Relaxed structures from a DFT study of Si2H6 adsorbed on bare Ta(110)

They can include metastable forms and reference structures, such as a clean host or a free molecule. Learned potentials proposed many of the starting structures, and made any amorphous part.

A slab (H6Si2Ta64), relaxed in r2SCAN+rVV10 with the first 32 atoms held:
72
Lattice="11.4097 0 0 -3.8032 10.7572 0 0 0 28" pbc="T T F"
Ta 0.951 1.345 5
Ta 3.803 1.345 5
Ta 6.656 1.345 5
Ta 9.508 1.345 5
Ta 0 4.034 5
Ta 2.852 4.034 5
Ta 5.705 4.034 5
Ta 8.557 4.034 5
Ta -0.951 6.723 5
Ta 1.902 6.723 5
Ta 4.754 6.723 5
Ta 7.606 6.723 5
Ta -1.902 9.412 5
Ta 0.951 9.412 5
Ta 3.803 9.412 5
Ta 6.656 9.412 5
Ta 0 0 7.329
Ta 2.852 0 7.329
Ta 5.705 0 7.329
Ta 8.557 0 7.329
Ta -0.951 2.689 7.329
Ta 1.902 2.689 7.329
Ta 4.754 2.689 7.329
Ta 7.606 2.689 7.329
Ta -1.902 5.379 7.329
Ta 0.951 5.379 7.329
Ta 3.803 5.379 7.329
Ta 6.656 5.379 7.329
Ta -2.852 8.068 7.329
Ta 0 8.068 7.329
Ta 2.852 8.068 7.329
Ta 5.705 8.068 7.329
Ta 3.824 1.338 9.633
Ta 6.665 1.349 9.637
Ta 9.504 1.357 9.648
Ta 2.857 4.039 9.618
Ta 5.714 4.032 9.631
Ta 8.562 4.029 9.631
Ta 1.897 6.728 9.631
Ta 4.745 6.725 9.631
Ta 7.603 6.718 9.617
Ta 0.955 9.4 9.649
Ta 3.794 9.408 9.636
Ta 6.636 9.418 9.633
Ta 0.949 1.345 9.685
Ta -0.008 4.031 9.658
Ta -0.942 6.726 9.658
Ta -1.899 9.412 9.685
Ta 8.505 0.029 11.896
Ta 4.81 2.688 11.895
Ta 7.598 2.731 11.874
Ta 1.977 2.795 11.917
Ta 9.501 5.336 11.898
Ta 0.959 5.419 11.898
Ta 3.818 5.382 11.882
Ta 6.642 5.375 11.881
Ta 2.863 8.026 11.873
Ta 8.483 7.961 11.917
Ta 5.649 8.069 11.896
Ta 1.956 10.727 11.897
Ta 2.99 0.084 11.988
Ta -0.873 2.638 12.03
Ta -0.076 8.118 12.031
Ta 7.47 10.672 11.988
H 9.893 0.932 13.002
H 0.58 3.777 12.974
H -1.53 6.978 12.973
H 0.567 9.825 13.005
Si 1.255 1.202 13.758
Si -2.204 9.554 13.757
H 1.133 1.457 15.22
H -2.083 9.298 15.221

A slab (H6Si2Ta64), relaxed in r2SCAN+rVV10 with the first 32 atoms held:
72
Lattice="11.4097 0 0 -3.8032 10.7572 0 0 0 28" pbc="T T F"
Ta 0.951 1.345 5
Ta 3.803 1.345 5
Ta 6.656 1.345 5
Ta 9.508 1.345 5
Ta 0 4.034 5
Ta 2.852 4.034 5
Ta 5.705 4.034 5
Ta 8.557 4.034 5
Ta -0.951 6.723 5
Ta 1.902 6.723 5
Ta 4.754 6.723 5
Ta 7.606 6.723 5
Ta -1.902 9.412 5
Ta 0.951 9.412 5
Ta 3.803 9.412 5
Ta 6.656 9.412 5
Ta 0 0 7.329
Ta 2.852 0 7.329
Ta 5.705 0 7.329
Ta 8.557 0 7.329
Ta -0.951 2.689 7.329
Ta 1.902 2.689 7.329
Ta 4.754 2.689 7.329
Ta 7.606 2.689 7.329
Ta -1.902 5.379 7.329
Ta 0.951 5.379 7.329
Ta 3.803 5.379 7.329
Ta 6.656 5.379 7.329
Ta -2.852 8.068 7.329
Ta 0 8.068 7.329
Ta 2.852 8.068 7.329
Ta 5.705 8.068 7.329
Ta 0.938 1.333 9.638
Ta 9.497 1.327 9.605
Ta 3.807 1.365 9.631
Ta 6.654 1.354 9.631
Ta 0.008 4.023 9.639
Ta 5.7 4.046 9.648
Ta 8.551 4.036 9.621
Ta -1.912 9.413 9.643
Ta 0.951 9.426 9.634
Ta 3.813 9.415 9.625
Ta 6.661 9.397 9.641
Ta 2.856 4.046 9.656
Ta -0.954 6.727 9.685
Ta 1.897 6.722 9.667
Ta 4.752 6.717 9.661
Ta 7.609 6.725 9.66
Ta 2.807 0.057 11.872
Ta 5.669 0.069 11.882
Ta 1.937 2.642 11.879
Ta 10.438 2.596 11.859
Ta 4.79 2.699 11.884
Ta 7.598 2.693 11.879
Ta 9.419 5.276 11.939
Ta 6.604 5.363 11.913
Ta 5.771 8.059 11.895
Ta 2.955 8.19 11.943
Ta 7.572 10.746 11.888
Ta 4.763 10.752 11.911
Ta 0.851 5.247 12.027
Ta 3.702 5.413 11.993
Ta -2.771 8.053 11.993
Ta 0.068 8.243 11.979
H -0.616 4.213 12.939
H 2.308 4.276 12.962
H 4.42 9.069 12.999
H -1.378 9.207 12.96
Si -0.861 6.674 13.74
Si 1.704 6.949 13.759
H -0.951 6.613 15.226
H 1.817 6.896 15.245

A slab (H6Si2Ta64), relaxed in rev-vdW-DF2 with the first 32 atoms held:
72
Lattice="11.4314 0 0 -3.8105 10.7776 0 0 0 28.0532" pbc="T T F"
Ta 0.953 1.348 5.01
Ta 3.81 1.348 5.01
Ta 6.669 1.348 5.01
Ta 9.526 1.348 5.01
Ta 0 4.042 5.01
Ta 2.857 4.042 5.01
Ta 5.716 4.042 5.01
Ta 8.573 4.042 5.01
Ta -0.953 6.736 5.01
Ta 1.906 6.736 5.01
Ta 4.763 6.736 5.01
Ta 7.621 6.736 5.01
Ta -1.906 9.43 5.01
Ta 0.953 9.43 5.01
Ta 3.81 9.43 5.01
Ta 6.669 9.43 5.01
Ta 0 0 7.343
Ta 2.857 0 7.343
Ta 5.716 0 7.343
Ta 8.573 0 7.343
Ta -0.953 2.694 7.343
Ta 1.906 2.694 7.343
Ta 4.763 2.694 7.343
Ta 7.621 2.694 7.343
Ta -1.906 5.389 7.343
Ta 0.953 5.389 7.343
Ta 3.81 5.389 7.343
Ta 6.669 5.389 7.343
Ta -2.857 8.083 7.343
Ta 0 8.083 7.343
Ta 2.857 8.083 7.343
Ta 5.716 8.083 7.343
Ta 9.517 1.329 9.622
Ta 3.814 1.367 9.647
Ta 6.668 1.356 9.65
Ta 8.566 4.042 9.637
Ta 3.822 9.434 9.642
Ta 0.941 1.335 9.655
Ta 0.006 4.029 9.658
Ta 2.86 4.055 9.679
Ta 5.709 4.055 9.67
Ta -0.954 6.74 9.707
Ta 1.899 6.734 9.687
Ta 4.761 6.73 9.679
Ta 7.624 6.737 9.678
Ta -1.913 9.431 9.665
Ta 0.955 9.443 9.652
Ta 6.676 9.413 9.663
Ta 2.819 0.058 11.894
Ta 5.685 0.06 11.9
Ta 10.458 2.601 11.88
Ta 1.937 2.651 11.902
Ta 4.792 2.702 11.9
Ta 7.616 2.696 11.896
Ta 6.623 5.377 11.927
Ta 5.779 8.07 11.912
Ta 4.768 10.775 11.928
Ta 7.592 10.765 11.905
Ta 9.438 5.288 11.954
Ta 3.719 5.42 12.009
Ta -2.786 8.07 12.011
Ta 2.955 8.198 11.963
Ta 0.065 8.257 12.003
Ta 0.856 5.263 12.051
H -0.619 4.226 12.967
H 2.312 4.292 12.995
H 4.426 9.083 13.025
H -1.381 9.223 12.99
Si -0.881 6.691 13.776
Si 1.699 6.971 13.798
H -0.983 6.623 15.271
H 1.823 6.923 15.293

A slab (H6Si2Ta64), relaxed in vdW-DF2 with the first 32 atoms held:
72
Lattice="11.7143 0 0 -3.9048 11.0444 0 0 0 28.7476" pbc="T T F"
Ta 0.976 1.381 5.134
Ta 3.905 1.381 5.134
Ta 6.834 1.381 5.134
Ta 9.762 1.381 5.134
Ta 0 4.142 5.134
Ta 2.928 4.142 5.134
Ta 5.857 4.142 5.134
Ta 8.786 4.142 5.134
Ta -0.976 6.902 5.134
Ta 1.953 6.902 5.134
Ta 4.881 6.902 5.134
Ta 7.809 6.902 5.134
Ta -1.953 9.663 5.134
Ta 0.976 9.663 5.134
Ta 3.905 9.663 5.134
Ta 6.834 9.663 5.134
Ta 0 0 7.525
Ta 2.928 0 7.525
Ta 5.857 0 7.525
Ta 8.786 0 7.525
Ta -0.976 2.761 7.525
Ta 1.953 2.761 7.525
Ta 4.881 2.761 7.525
Ta 7.809 2.761 7.525
Ta -1.953 5.523 7.525
Ta 0.976 5.523 7.525
Ta 3.905 5.523 7.525
Ta 6.834 5.523 7.525
Ta -2.928 8.283 7.525
Ta 0 8.283 7.525
Ta 2.928 8.283 7.525
Ta 5.857 8.283 7.525
Ta 0.963 1.368 9.893
Ta 3.908 1.403 9.885
Ta 6.833 1.391 9.886
Ta 9.75 1.36 9.86
Ta 0.005 4.13 9.893
Ta 8.779 4.142 9.874
Ta 2.928 4.158 9.913
Ta 5.85 4.156 9.905
Ta -0.978 6.905 9.949
Ta 1.943 6.905 9.932
Ta 4.877 6.898 9.92
Ta 7.813 6.903 9.922
Ta 6.843 9.645 9.899
Ta -1.958 9.664 9.898
Ta 0.978 9.675 9.889
Ta 3.915 9.668 9.879
Ta 2.889 0.062 12.178
Ta 5.821 0.064 12.179
Ta 1.986 2.717 12.183
Ta 10.713 2.66 12.165
Ta 4.915 2.77 12.185
Ta 7.808 2.765 12.181
Ta 6.775 5.51 12.212
Ta 5.934 8.269 12.194
Ta 4.885 11.041 12.219
Ta 7.779 11.033 12.188
Ta 0.872 5.396 12.347
Ta 9.671 5.418 12.259
Ta 3.802 5.551 12.292
Ta -2.852 8.273 12.295
Ta 3.028 8.407 12.265
Ta 0.068 8.465 12.3
H -0.64 4.307 13.231
H 2.353 4.388 13.262
H 4.558 9.299 13.302
H -1.405 9.469 13.255
Si -0.91 6.866 14.087
Si 1.749 7.142 14.108
H -0.99 6.807 15.574
H 1.852 7.088 15.595

A slab (H6Si2Ta64), relaxed in RPBE with the first 32 atoms held:
72
Lattice="11.5683 0 0 -3.8561 10.9067 0 0 0 28.3892" pbc="T T F"
Ta 0.964 1.364 5.07
Ta 3.856 1.364 5.07
Ta 6.748 1.364 5.07
Ta 9.64 1.364 5.07
Ta 0 4.09 5.07
Ta 2.892 4.09 5.07
Ta 5.784 4.09 5.07
Ta 8.676 4.09 5.07
Ta -0.964 6.816 5.07
Ta 1.928 6.816 5.07
Ta 4.82 6.816 5.07
Ta 7.712 6.816 5.07
Ta -1.928 9.543 5.07
Ta 0.964 9.543 5.07
Ta 3.856 9.543 5.07
Ta 6.748 9.543 5.07
Ta 0 0 7.431
Ta 2.892 0 7.431
Ta 5.784 0 7.431
Ta 8.676 0 7.431
Ta -0.964 2.726 7.431
Ta 1.928 2.726 7.431
Ta 4.82 2.726 7.431
Ta 7.712 2.726 7.431
Ta -1.928 5.454 7.431
Ta 0.964 5.454 7.431
Ta 3.856 5.454 7.431
Ta 6.748 5.454 7.431
Ta -2.892 8.18 7.431
Ta 0 8.18 7.431
Ta 2.892 8.18 7.431
Ta 5.784 8.18 7.431
Ta 9.63 1.344 9.739
Ta 0.952 1.351 9.771
Ta 3.858 1.384 9.766
Ta 6.746 1.374 9.765
Ta 0.005 4.077 9.769
Ta 2.892 4.104 9.791
Ta 5.777 4.103 9.781
Ta 8.667 4.09 9.753
Ta -0.966 6.818 9.821
Ta 1.922 6.817 9.805
Ta 4.816 6.813 9.8
Ta 7.716 6.817 9.799
Ta -1.935 9.542 9.778
Ta 3.867 9.55 9.756
Ta 6.756 9.528 9.774
Ta 0.967 9.557 9.764
Ta 2.849 0.053 12.027
Ta 5.749 0.067 12.031
Ta 10.581 2.634 12.013
Ta 1.961 2.683 12.032
Ta 4.851 2.741 12.034
Ta 7.702 2.732 12.03
Ta 5.854 8.178 12.044
Ta 7.684 10.891 12.036
Ta 9.549 5.346 12.097
Ta 6.691 5.439 12.058
Ta 3.74 5.488 12.149
Ta -2.802 8.164 12.149
Ta 2.998 8.307 12.101
Ta 0.075 8.359 12.136
Ta 4.827 10.903 12.062
Ta 0.854 5.317 12.186
H -0.64 4.27 13.102
H 2.322 4.34 13.124
H -1.379 9.328 13.121
H 4.494 9.193 13.158
Si -0.871 6.766 13.911
Si 1.725 7.046 13.93
H -0.965 6.704 15.41
H 1.841 7 15.429
